Relaxed crystal structures

Mg2MnRuN4 (P4/mmm), relaxed in r2SCAN:
{"group": "P4/mmm", "cell": {"a": 4.294, "c": 4.08}, "sites": [["Mg", "2e", 0, 0.5, 0.5], ["Mn", "1a", 0, 0, 0], ["Ru", "1c", 0.5, 0.5, 0], ["N", "1b", 0, 0, 0.5], ["N", "1d", 0.5, 0.5, 0.5], ["N", "2f", 0, 0.5, 0]]}

Mg2MnRuN4 (P2/m), relaxed in r2SCAN:
{"group": "P2/m", "cell": {"a": 5.172, "b": 2.978, "c": 5.216, "beta": 109.13}, "sites": [["Mn", "1a", 0, 0, 0], ["Ru", "1e", 0.5, 0.5, 0], ["Mg", "1f", 0, 0.5, 0.5], ["Mg", "1g", 0.5, 0, 0.5], ["N", "2m", 0.7516, 0, 0.2312], ["N", "2n", 0.2355, 0.5, 0.2281]]}

Mg2MnRuN4 (I-4), relaxed in r2SCAN:
{"group": "I-4", "cell": {"a": 4.651, "c": 9.148}, "sites": [["Mg", "2a", 0, 0, 0], ["Mg", "2c", 0, 0.5, 0.25], ["Mn", "2d", 0, 0.5, 0.75], ["Ru", "2b", 0, 0, 0.5], ["N", "8g", 0.2797, 0.2625, 0.1216]]}

MgMnN2 (I-4), relaxed in r2SCAN:
{"group": "I-4", "cell": {"a": 4.583, "c": 8.811}, "sites": [["Mg", "2a", 0, 0, 0], ["Mg", "2c", 0, 0.5, 0.25], ["Mn", "2d", 0, 0.5, 0.75], ["Mn", "2b", 0, 0, 0.5], ["N", "8g", 0.2932, 0.259, 0.1209]]}

Mg2MnRuN4 (Imma), relaxed in r2SCAN:
{"group": "Imma", "cell": {"a": 5.982, "b": 5.989, "c": 8.472}, "sites": [["Mn", "4a", 0, 0, 0], ["Ru", "4c", 0.25, 0.25, 0.25], ["Mg", "4b", 0, 0, 0.5], ["Mg", "4d", 0.25, 0.25, 0.75], ["N", "8h", 0, 0.0081, 0.2393], ["N", "8i", 0.2324, 0.25, 0.0037]]}

Mg2MnRuN4 (P-1), relaxed in r2SCAN:
{"group": "P-1", "cell": {"a": 5.076, "b": 5.973, "c": 5.244, "alpha": 89.21, "beta": 108.99, "gamma": 91.84}, "sites": [["Ru", "2i", 0.2192, 0.1113, -0.0008], ["Mn", "2i", 0.2546, 0.6143, 0.0005], ["Mg", "2i", 0.2519, 0.3789, 0.5085], ["Mg", "2i", 0.26, 0.8721, 0.5032], ["N", "2i", 0.9871, 0.1408, 0.2442], ["N", "2i", 1.0048, 0.6214, 0.2281], ["N", "2i", 0.4917, 0.865, 0.2262], ["N", "2i", 0.4885, 0.375, 0.2201]]}

Mg2MnRuN4 (Cm), relaxed in r2SCAN:
{"group": "Cm", "cell": {"a": 5.121, "b": 8.871, "c": 10.489, "beta": 109}, "sites": [["Ru", "2a", 0.0385, 0, 0], ["Ru", "4b", 0.4728, 0.1448, 0], ["Mn", "2a", -0.0047, 0, 0.5014], ["Mn", "4b", -0.0052, 0.3335, 0.4998], ["Mg", "2a", 0.4971, 0, 0.2534], ["Mg", "4b", -0.0014, 0.1666, 0.256], ["Mg", "2a", 0.5034, 0, 0.7463], ["Mg", "4b", 0.9867, 0.1723, 0.7463], ["N", "2a", 0.2361, 0, 0.8621], ["N", "4b", 0.2553, 0.3333, 0.8909], ["N", "2a", 0.7625, 0, 0.1193], ["N", "4b", 0.23, 0.1775, 0.1192], ["N", "2a", 0.7344, 0, 0.61], ["N", "4b", 0.7349, 0.3331, 0.61], ["N", "2a", 0.2564, 0, 0.3903], ["N", "4b", 0.2542, 0.334, 0.3903]]}

Mg2MnRuN4 (P1), relaxed in r2SCAN:
{"group": "P1", "cell": {"a": 8.839, "b": 5.89, "c": 5.271, "alpha": 73.77, "beta": 73.76, "gamma": 60}, "sites": [["Ru", "1a", 0.0144, 0.0217, 0], ["Ru", "1a", 0.3106, 0.021, 0.0035], ["Ru", "1a", 0.0138, 0.4658, 0.0034], ["Mn", "1a", 0.6674, 0.0015, -0.0001], ["Mn", "1a", 0.3427, 0.499, -0.0026], ["Mn", "1a", 0.6641, 0.5096, -0.003], ["Mg", "1a", 0.173, 0.2569, 0.5025], ["Mg", "1a", 0.5057, 0.252, 0.4948], ["Mg", "1a", 0.8265, 0.2547, 0.51], ["Mg", "1a", 0.1698, 0.7444, 0.5069], ["Mg", "1a", 0.5038, 0.7539, 0.4911], ["Mg", "1a", 0.8371, 0.7569, 0.4843], ["N", "1a", 0.0814, 0.1242, 0.2718], ["N", "1a", 0.423, 0.1365, 0.2218], ["N", "1a", 0.7522, 0.1385, 0.2216], ["N", "1a", 0.0981, 0.6272, 0.2208], ["N", "1a", 0.421, 0.6297, 0.2197], ["N", "1a", 0.751, 0.6321, 0.2212], ["N", "1a", 0.2574, 0.3805, 0.7581], ["N", "1a", 0.9069, 0.3895, 0.7572], ["N", "1a", 0.2578, 0.8643, 0.7555], ["N", "1a", 0.5847, 0.3712, 0.7739], ["N", "1a", 0.5788, 0.8774, 0.7793], ["N", "1a", 0.917, 0.8678, 0.7904]]}

Mg2MnRuN4 (C2/m), relaxed in r2SCAN:
{"group": "C2/m", "cell": {"a": 10.446, "b": 5.803, "c": 5.25, "beta": 109.14}, "sites": [["Ru", "4g", 0, 0.2217, 0], ["Mn", "4i", 0.2581, 0, 0.0015], ["Mg", "2c", 0, 0, 0.5], ["Mg", "2d", 0, 0.5, 0.5], ["Mg", "4f", 0.25, 0.25, 0.5], ["N", "4i", 0.1351, 0, 0.2408], ["N", "4i", 0.1174, 0.5, 0.2183], ["N", "8j", 0.8672, 0.2435, 0.2294]]}

Mg2MnRuN4 (C2221), relaxed in r2SCAN:
{"group": "C222_1", "cell": {"a": 8.53, "b": 8.392, "c": 8.398}, "sites": [["Ru", "8c", 0.8721, 0.1069, 0.8907], ["Mn", "8c", 0.1169, 0.3669, 0.8718], ["Mg", "8c", 0.6285, 0.3685, 0.8789], ["Mg", "8c", 0.8737, 0.6172, 0.8716], ["N", "8c", 0.8616, 0.8676, 0.8706], ["N", "8c", 0.1197, 0.1272, 0.8669], ["N", "8c", 0.6268, 0.1092, 0.8888], ["N", "8c", 0.8848, 0.3618, 0.8668]]}

Mg2MnRuN4 (I-4m2), relaxed in r2SCAN:
{"group": "I-4m2", "cell": {"a": 4.242, "c": 8.5}, "sites": [["Mn", "2a", 0, 0, 0], ["Mg", "2b", 0, 0, 0.5], ["Ru", "2c", 0, 0.5, 0.25], ["Mg", "2d", 0, 0.5, 0.75], ["N", "4e", 0, 0, 0.2344], ["N", "4f", 0, 0.5, 0.01]]}

Mg2MnRuN4 (P21/m), relaxed in r2SCAN:
{"group": "P2_1/m", "cell": {"a": 10.088, "b": 3.003, "c": 5.255, "beta": 109.14}, "sites": [["Ru", "2e", 0.108, 0.25, 0.0068], ["Mn", "2e", 0.3768, 0.75, 0.0011], ["Mg", "2e", 0.1341, 0.75, 0.5179], ["Mg", "2e", 0.3757, 0.25, 0.4984], ["N", "2e", 0.4957, 0.25, 0.2244], ["N", "2e", 0.742, 0.75, 0.2175], ["N", "2e", 0.0016, 0.25, 0.2573], ["N", "2e", 0.2445, 0.75, 0.221]]}

Mg2MnRuN4 (P21/m), relaxed in r2SCAN:
{"group": "P2_1/m", "cell": {"a": 5.971, "b": 3.008, "c": 8.38, "beta": 92.58}, "sites": [["Mg", "2e", 0.1042, 0.25, 0.1318], ["Mg", "2e", 0.6282, 0.25, 0.6203], ["Mn", "2e", 0.1288, 0.25, 0.6231], ["Ru", "2e", 0.6065, 0.25, 0.1051], ["N", "2e", 0.104, 0.25, 0.3854], ["N", "2e", 0.1505, 0.25, 0.8667], ["N", "2e", 0.6337, 0.25, 0.8724], ["N", "2e", 0.6426, 0.25, 0.3655]]}
